Relaxed structures: In0.4375Ga0.5625As/Al0.375Ga0.625As0.6875Sb0.3125 on GaAs(001)

Each layer is strained to the substrate's lattice, and an alloy is one quasirandom cell.

A superlattice of the two layers (Al9As39Ga29In10Sb9), relaxed in r2SCAN:
96
Lattice="7.9917 0 0 0 7.9917 0 0 0 35.9123" pbc="T T T"
In 7.937 4.023 0.736
Ga 4.047 4.091 0.828
In 7.969 7.954 0.785
Ga 4.021 7.906 0.913
As 2.074 4.093 2.23
As 2.058 7.889 2.323
As 5.912 4.01 2.368
As 5.936 7.979 2.411
In 2.037 2.027 3.796
Ga 5.943 2.016 3.791
Ga 2.026 5.958 3.781
Ga 5.972 5.977 3.806
As 7.881 2.096 5.247
As 0.006 5.91 5.159
As 3.996 5.986 5.245
As 4.099 1.995 5.364
Ga 4.023 4.029 6.708
Ga 7.946 4.035 6.711
Ga 4.033 7.95 6.711
In 7.956 7.969 6.735
As 2.003 3.999 8.056
As 2.114 0.007 8.161
As 5.967 4.099 8.178
As 5.876 7.893 8.282
In 2.079 2.034 9.748
In 2.066 5.967 9.743
Ga 5.928 5.966 9.746
In 5.932 2.031 9.758
As 7.89 5.981 11.139
As 0.014 2.009 11.269
As 4.101 5.965 11.378
As 4.002 2.024 11.499
In 7.966 4.041 12.841
In 7.951 7.947 12.805
Ga 4.039 7.959 12.823
Ga 4.026 4.03 12.885
As 2.086 4.105 14.342
As 2.091 7.879 14.264
As 5.902 0.004 14.393
As 5.909 3.994 14.42
In 2.023 1.964 15.805
Ga 5.952 1.994 15.823
Ga 2.055 6.028 15.821
Ga 5.942 6 15.799
As 7.977 6.035 17.153
As 7.885 1.978 17.293
As 4.016 6.021 17.3
As 4.089 1.968 17.37
Ga 7.974 4.058 18.577
Ga 4.017 4.009 18.686
Al 7.879 7.95 18.678
Ga 4.101 7.975 18.798
Sb 1.96 4.01 20.229
Sb 6.037 4.022 20.265
As 6.041 7.941 20.285
Sb 1.961 7.975 20.25
Al 6.109 1.89 21.749
Al 1.861 2.001 21.853
Ga 1.987 5.99 21.897
Ga 6.01 6.059 21.854
Sb 4.012 1.996 23.288
As 7.952 1.984 23.348
As 4.006 6.02 23.277
As 7.984 6.006 23.321
Al 7.978 4.009 24.746
Ga 4.008 4.108 24.779
Al 3.995 7.891 24.814
Al 0.001 7.978 24.764
As 1.998 4.029 26.185
As 5.994 4.034 26.184
As 1.993 7.958 26.187
As 5.999 7.956 26.188
Ga 5.931 2.003 27.544
Ga 2.074 1.988 27.563
Ga 6.001 5.992 27.644
Ga 1.989 6.005 27.656
As 4.014 1.976 29.034
Sb 7.988 1.991 29.108
As 4.006 6.009 29.054
As 7.978 6.022 29.069
Ga 3.996 3.989 30.42
Ga 4.061 7.99 30.511
Ga 0.009 4.129 30.554
Al 7.89 7.866 30.636
Sb 2.046 4.028 32.116
Sb 5.955 4.003 32.092
As 5.947 7.941 32.086
Sb 2.027 7.956 32.117
Al 6.032 1.869 33.579
Al 1.923 1.993 33.708
Ga 5.924 6.062 33.662
Ga 2.097 5.997 33.797
As 7.965 6.012 34.998
As 7.937 1.969 35.059
Sb 4.017 1.972 35.251
As 4.058 6.028 35.269
